Relaxed structures from a DFT study of these cases:
- an O vacancy with added 2 F near the interface of amorphous SiO2 on amorphous InGaZnO4
- an O vacancy near the interface of amorphous SiO2 on amorphous InGaZnO4

They can include metastable forms and reference structures, such as a clean host or a free molecule. Learned potentials proposed many of the starting structures, and made any amorphous part.

A periodic cell (F2Ga20In20O149Si35Zn20, charge +1, net moment 1 μB), relaxed in r2SCAN:
246
Lattice="11 0 0 0 11 0 0 0 26.3236" pbc="T T T"
O 4.799 10.286 0.078
O 7.682 9.89 0.24
Si 9.38 10.035 0.182
O 6.786 1.862 0.399
O 1.602 7.515 0.469
O 9.781 0.514 0.551
Zn 8.895 2.141 0.629
O 4.696 3.703 0.572
Zn 0.449 5.835 0.568
Ga 6.353 0.129 0.743
O 2.178 2.564 0.754
O 9.568 6.21 0.774
O 2.116 10.452 0.77
In 5.386 5.747 0.884
O 6.555 7.456 1.181
O 10.092 8.992 1.25
Ga 1.114 8.934 1.706
In 8.529 7.534 1.886
Zn 2.927 3.95 2.033
In 1.939 1.057 2.216
O 9.025 3.304 2.177
O 0.989 4.809 2.254
O 6.085 10.81 2.51
O 4.259 5.409 2.652
O 2.861 8.535 2.729
Zn 4.694 9.4 2.701
Ga 10.673 3.602 2.883
O 0.818 10.299 3.081
O 5.991 2.859 3.19
F 0.476 7.706 3.25
O 0.413 1.991 3.28
O 3.534 10.987 3.334
Zn 7.85 2.51 3.452
O 3.103 2.603 3.483
F 9.486 6.346 3.464
Zn 3.65 7.024 3.714
O 8.133 8.598 3.663
Ga 5.495 4.521 3.789
Zn 7.428 10.333 3.888
In 5.046 1.228 4.04
O 6.924 5.647 3.954
Zn 0.742 5.778 4.088
Ga 2.289 9.835 4.109
O 8.559 0.882 4.23
O 5.128 8.245 4.301
In 10.639 0.605 4.649
O 10.427 4.315 4.635
In 9.863 8.115 4.763
O 2.435 6.144 4.931
Zn 6.795 7.406 4.911
Ga 2.542 2.227 5.202
In 8.462 4.973 5.252
O 6.185 10.927 5.314
O 1.723 0.585 5.413
O 4.739 4.566 5.465
O 7.3 3.198 5.63
O 2.628 9.012 5.677
O 10.555 9.787 5.681
O 4.235 1.88 5.938
O 0.157 6.937 6.022
O 8.526 6.959 5.954
Zn 5.04 9.34 5.986
O 1.859 3.558 6.342
Ga 3.154 4.991 6.308
In 7.897 1.247 6.361
O 10.074 1.763 6.382
Zn 10.825 3.559 6.471
Ga 1.859 7.522 6.466
Ga 5.659 3.539 6.742
O 6.194 7.981 6.99
In 1.999 10.487 7.239
O 9.38 4.759 7.292
O 2.995 6.415 7.436
Ga 9.945 6.615 7.475
O 8.187 10.515 7.483
O 6.122 1.858 7.648
Zn 10.052 9.809 7.566
O 4.226 10.172 7.574
Ga 4.492 0.996 7.669
O 6.514 4.913 7.772
O 3.981 3.909 7.902
Ga 7.53 8.846 7.906
O 1.517 8.605 8.117
O 2.729 1.262 8.266
O 9.227 8.133 8.302
Zn 10.302 1.596 8.406
Ga 2.351 3.052 8.408
Zn 5.641 6.646 8.373
O 8.459 2.237 8.542
O 0.314 10.965 8.462
Ga 7.967 4.058 8.579
O 0.5 3.236 8.732
O 0.332 6.141 8.731
In 2.243 6.977 9.369
Ga 6.801 1.495 9.455
O 4.313 7.662 9.491
O 6.83 9.131 9.613
O 5.022 0.728 9.72
Ga 10.75 4.68 9.651
In 4.744 9.634 9.73
Zn 4.805 4.147 9.773
O 8.916 4.917 9.942
O 6.567 3.303 10.023
Zn 0.871 9.641 9.952
O 3.081 3.073 10.226
O 6.262 6.166 10.433
O 3.457 5.589 10.559
O 2.806 10.114 10.716
In 3.049 1.132 10.843
O 10.26 10.357 10.826
In 8.329 9.637 10.927
O 7.622 0.746 10.958
O 1.351 8.022 11.067
Ga 7.916 5.92 11.181
O 0.52 5.005 11.305
Ga 4.736 6.779 11.283
O 9.792 2.569 11.41
Zn 2.357 4.301 11.517
O 8.949 7.361 11.661
Ga 10.529 0.913 11.79
In 7.781 2.744 11.805
O 1.236 1.586 11.925
O 4.733 8.528 12.047
In 0.119 6.93 12.335
O 5.717 2.63 12.505
Zn 10.622 3.864 12.626
O 7.629 4.723 12.571
In 2.665 8.963 12.704
O 7.537 9.487 12.862
O 3.583 1.127 12.962
O 4.527 5.758 13.057
O 9.904 0.086 13.388
O 2.417 4.177 13.445
O 2.157 6.889 13.389
Si 5.049 1.491 13.502
Ga 5.727 9.173 13.546
O 10.239 5.526 13.646
Zn 8.51 7.92 13.572
O 5.896 0.148 13.688
Zn 7.893 0.244 13.668
O 10.407 8.43 13.68
In 5.988 4.412 13.837
O 1.358 10.23 13.75
In 1.833 1.956 13.936
Si 3.072 5.632 13.886
O 8.192 2.138 13.98
Si 10.82 9.928 14.131
O 10.841 2.695 14.154
O 6.622 7.728 14.409
O 4.048 9.22 14.512
O 5.074 2.632 14.677
Si 9.432 2.569 14.966
Si 9.767 5.473 15.192
O 8.662 6.674 15.414
O 9.068 4.054 15.516
O 3.43 5.63 15.467
O 6.376 5.295 15.573
Si 7.014 6.741 15.653
O 10.357 10.065 15.69
O 2.268 1.961 15.877
O 0.043 5.68 16.14
Si 4.026 9.65 16.097
O 9.66 1.566 16.206
O 5.351 10.559 16.287
O 7.873 10.74 16.463
Si 9.473 0.019 16.646
O 2.719 10.466 16.56
O 4.408 3.694 17.001
Si 3.601 5.084 16.991
Si 2.475 0.985 17.123
O 6.659 7.405 17.073
O 4.207 8.396 17.081
Si 6.493 0.15 17.246
O 6.281 1.754 17.348
O 2.104 4.905 17.606
Si 0.595 5.493 17.638
Si 4.955 2.507 17.938
Si 5.253 7.469 17.892
O 3.768 1.409 18.027
O 4.475 6.058 17.957
O 1.208 1.009 18.124
O 9.904 10.773 18.172
O 0.607 6.979 18.286
O 10.603 4.531 18.491
O 6.455 10.521 18.735
Si 10.912 0.72 19.027
O 10.055 2.064 19.315
O 5.713 8.065 19.334
O 5.381 3.098 19.386
O 2.625 8.097 19.623
Si 1.181 7.365 19.734
Si 10.353 3.575 19.774
Si 5.871 9.589 19.918
O 0.336 0.01 20.405
O 3.146 3.97 20.396
O 4.353 9.965 20.36
O 0.182 8.375 20.508
Si 4.728 3.845 20.65
O 1.376 6.004 20.573
O 0.681 3.489 20.676
O 9.149 4.143 20.725
O 5.261 5.365 20.841
Si 3.344 8.822 20.891
Si 1.811 4.541 21.077
Si 0.616 9.718 21.323
O 6.755 9.743 21.256
O 2.182 9.569 21.731
O 4.077 7.662 21.77
O 5.009 3.011 22.004
Si 5.047 6.402 22.064
Si 8.864 3.957 22.308
O 6.531 6.94 22.373
O 7.582 3.018 22.545
O 1.984 4.658 22.671
O 10.814 9.845 22.699
O 6.093 0.816 22.832
Si 6.76 10.341 22.786
O 8.938 8.023 22.918
Si 6.141 2.411 22.984
O 10.204 3.408 23.021
O 8.568 5.391 23.093
Si 7.861 6.877 23.246
O 8.328 10.576 23.161
O 4.422 5.557 23.329
Si 9.462 9.474 23.461
O 6.064 9.357 23.841
Si 2.957 5.069 23.876
O 5.806 2.844 24.513
Si 10.639 3.401 24.59
O 2.359 6.388 24.628
O 0.813 2.313 24.819
O 3.007 3.744 24.824
O 7.519 6.905 24.837
O 2.889 9.111 25.049
O 9.779 9.447 25.042
O 3.083 0.965 25.18
O 10.988 4.881 25.182
O 9.206 3.121 25.343
Si 2.307 2.403 25.458
In 8.732 5.226 25.56
Si 2.785 7.58 25.637
In 6.173 8.428 25.637
Si 3.22 10.487 25.881
Si 5.998 3.176 26.085
O 4.323 7.232 26.107
O 6.923 4.521 26.299

A periodic cell (F2Ga20In20O149Si35Zn20), relaxed in HSE06:
246
Lattice="11 0 0 0 11 0 0 0 26.3236" pbc="T T T"
O 4.806 10.297 0.029
O 7.669 9.877 0.231
Si 9.365 10.014 0.16
O 6.781 1.853 0.385
O 9.764 0.5 0.473
O 4.711 3.71 0.534
O 1.621 7.52 0.468
Zn 8.895 2.133 0.61
Zn 0.444 5.843 0.561
Ga 6.342 0.121 0.727
O 2.203 2.553 0.742
O 9.566 6.219 0.749
O 2.143 10.455 0.763
In 5.389 5.73 0.872
O 6.593 7.408 1.131
O 10.084 8.996 1.238
Ga 1.147 8.937 1.71
In 8.544 7.538 1.872
Zn 2.9 3.95 2.059
In 1.949 1.057 2.212
O 9.02 3.272 2.172
O 0.972 4.796 2.245
O 6.083 10.793 2.488
O 4.274 5.394 2.641
O 2.861 8.537 2.74
Zn 4.691 9.401 2.741
Ga 10.659 3.589 2.882
O 0.834 10.3 3.053
O 0.385 1.963 3.233
O 5.97 2.837 3.194
F 0.473 7.702 3.238
O 3.536 10.988 3.336
F 9.482 6.346 3.437
Zn 7.84 2.516 3.47
O 3.063 2.586 3.479
O 8.14 8.59 3.641
Zn 3.642 7.015 3.721
Ga 5.491 4.5 3.796
Zn 7.436 10.33 3.877
In 5.054 1.206 4.047
O 6.923 5.611 3.976
Zn 0.736 5.767 4.097
Ga 2.277 9.853 4.123
O 8.56 0.877 4.236
O 5.13 8.219 4.302
In 10.637 0.602 4.631
O 10.41 4.31 4.62
In 9.854 8.097 4.754
O 2.437 6.119 4.929
Zn 6.802 7.384 4.901
Ga 2.545 2.197 5.21
In 8.457 4.965 5.284
O 6.178 10.898 5.286
O 1.72 0.551 5.388
O 4.726 4.527 5.464
O 7.315 3.184 5.601
O 10.55 9.776 5.627
O 2.612 8.996 5.669
O 4.233 1.844 5.911
O 8.533 6.95 5.928
O 0.161 6.938 6.013
Zn 5.067 9.324 5.995
O 1.861 3.542 6.315
Ga 3.147 4.963 6.316
In 7.934 1.261 6.367
O 10.109 1.753 6.359
Zn 10.836 3.556 6.465
Ga 1.862 7.511 6.476
Ga 5.669 3.541 6.748
O 6.218 7.972 6.999
In 2.002 10.467 7.238
O 9.403 4.765 7.282
O 2.973 6.385 7.437
O 8.202 10.497 7.419
Ga 9.972 6.605 7.477
Zn 10.064 9.8 7.519
O 6.116 1.846 7.603
O 4.224 10.155 7.563
Ga 4.486 0.981 7.657
O 6.55 4.92 7.717
O 3.98 3.88 7.906
Ga 7.55 8.849 7.9
O 1.544 8.591 8.114
O 2.716 1.251 8.175
O 9.245 8.127 8.262
Zn 10.32 1.587 8.403
Ga 2.362 3.013 8.438
Zn 5.697 6.643 8.412
O 0.311 10.933 8.449
O 8.466 2.228 8.464
Ga 7.96 4.044 8.588
O 0.515 3.233 8.73
O 0.352 6.136 8.733
Ga 6.782 1.511 9.406
In 2.27 6.974 9.376
O 4.329 7.652 9.502
Ga 10.764 4.68 9.649
O 6.848 9.146 9.596
O 5.008 0.723 9.67
In 4.745 9.627 9.711
Zn 4.803 4.088 9.803
O 6.603 3.322 9.937
O 8.935 4.892 9.93
Zn 0.887 9.649 9.986
O 3.082 3.018 10.239
O 6.297 6.173 10.438
O 3.485 5.563 10.556
O 2.839 10.124 10.735
O 7.638 0.742 10.838
In 8.329 9.726 10.904
O 10.286 10.376 10.865
In 3.13 1.123 10.996
O 1.365 7.996 11.067
Ga 7.927 5.843 11.219
O 0.523 4.975 11.309
Ga 4.768 6.74 11.311
O 9.767 2.506 11.452
Zn 2.359 4.291 11.514
O 8.986 7.264 11.681
In 7.74 2.668 11.811
Ga 10.583 0.902 11.886
O 1.28 1.589 12.007
O 4.742 8.494 12.058
In 0.121 6.907 12.341
O 5.728 2.503 12.362
Zn 10.575 3.838 12.621
O 7.598 4.638 12.576
In 2.693 8.916 12.715
O 7.566 9.493 12.815
O 3.612 1.135 13.06
O 4.566 5.713 13.065
O 9.93 0.036 13.442
O 2.455 4.176 13.448
O 2.193 6.862 13.371
Si 5.119 1.542 13.543
Zn 8.508 7.905 13.525
Ga 5.751 9.197 13.527
O 5.928 0.136 13.679
O 10.262 5.492 13.662
O 10.402 8.378 13.704
Zn 7.907 0.203 13.776
O 1.371 10.117 13.75
In 5.957 4.228 13.884
Si 3.12 5.626 13.886
In 1.927 2.072 14.006
O 8.238 2.098 14.015
O 10.872 2.679 14.151
Si 10.843 9.863 14.158
O 6.668 7.77 14.402
O 4.088 9.216 14.516
O 5.102 2.55 14.776
Si 9.481 2.541 14.981
Si 9.771 5.449 15.198
O 8.663 6.635 15.411
O 9.111 4.019 15.546
O 6.359 5.311 15.512
O 3.423 5.636 15.475
Si 7.017 6.731 15.614
O 10.388 10.011 15.722
O 2.104 1.994 15.98
Si 4.069 9.681 16.081
O 9.736 1.536 16.217
O 0.038 5.696 16.152
O 5.401 10.569 16.294
O 2.764 10.509 16.514
O 7.915 10.76 16.472
Si 9.522 10.998 16.658
Si 3.604 5.115 17.003
O 6.666 7.398 17.039
Si 2.482 0.989 17.148
O 4.404 3.737 17.064
O 4.228 8.443 17.09
Si 6.53 0.174 17.248
O 6.323 1.771 17.38
O 2.107 4.953 17.621
Si 0.593 5.51 17.641
Si 4.978 2.518 17.923
Si 5.275 7.494 17.864
O 3.802 1.414 18.004
O 4.469 6.106 17.953
O 1.291 0.903 18.239
O 9.939 10.753 18.188
O 0.58 6.989 18.306
O 10.616 4.532 18.493
O 6.494 10.535 18.736
Si 10.939 0.685 19.061
O 10.104 2.051 19.301
O 5.751 8.077 19.308
O 5.394 3.074 19.394
O 2.621 8.118 19.608
Si 1.193 7.364 19.736
Si 10.371 3.563 19.759
Si 5.898 9.594 19.896
O 4.378 9.961 20.34
O 3.154 3.927 20.428
O 0.204 8.353 20.544
O 0.276 10.991 20.472
Si 4.739 3.816 20.649
O 1.429 6 20.554
O 0.684 3.501 20.681
O 9.154 4.108 20.704
O 5.252 5.344 20.831
Si 3.361 8.829 20.865
Si 1.825 4.537 21.076
O 6.769 9.741 21.242
Si 0.634 9.697 21.353
O 4.087 7.659 21.736
O 2.211 9.583 21.715
O 5.037 2.989 22.002
Si 5.043 6.393 22.038
Si 8.877 3.936 22.285
O 6.529 6.919 22.349
O 7.607 2.988 22.532
O 1.974 4.678 22.669
O 6.127 0.796 22.842
O 10.865 9.78 22.751
Si 6.797 10.326 22.769
O 8.94 7.997 22.879
Si 6.169 2.391 22.976
O 10.212 3.4 23.011
O 8.571 5.373 23.047
O 8.372 10.554 23.114
Si 7.866 6.852 23.207
O 4.411 5.563 23.307
Si 9.474 9.432 23.448
O 6.124 9.338 23.831
Si 2.957 5.07 23.868
O 5.836 2.837 24.497
Si 10.642 3.414 24.579
O 2.376 6.381 24.641
O 0.813 2.329 24.822
O 3.009 3.736 24.801
O 7.531 6.878 24.795
O 2.893 9.107 25.04
O 9.736 9.383 25.034
O 3.068 0.959 25.152
O 10.983 4.894 25.161
O 9.216 3.139 25.335
Si 2.311 2.402 25.447
In 8.733 5.23 25.551
Si 2.801 7.582 25.637
In 6.204 8.406 25.618
Si 3.227 10.489 25.862
Si 6.014 3.173 26.068
O 4.339 7.236 26.103
O 6.936 4.513 26.287
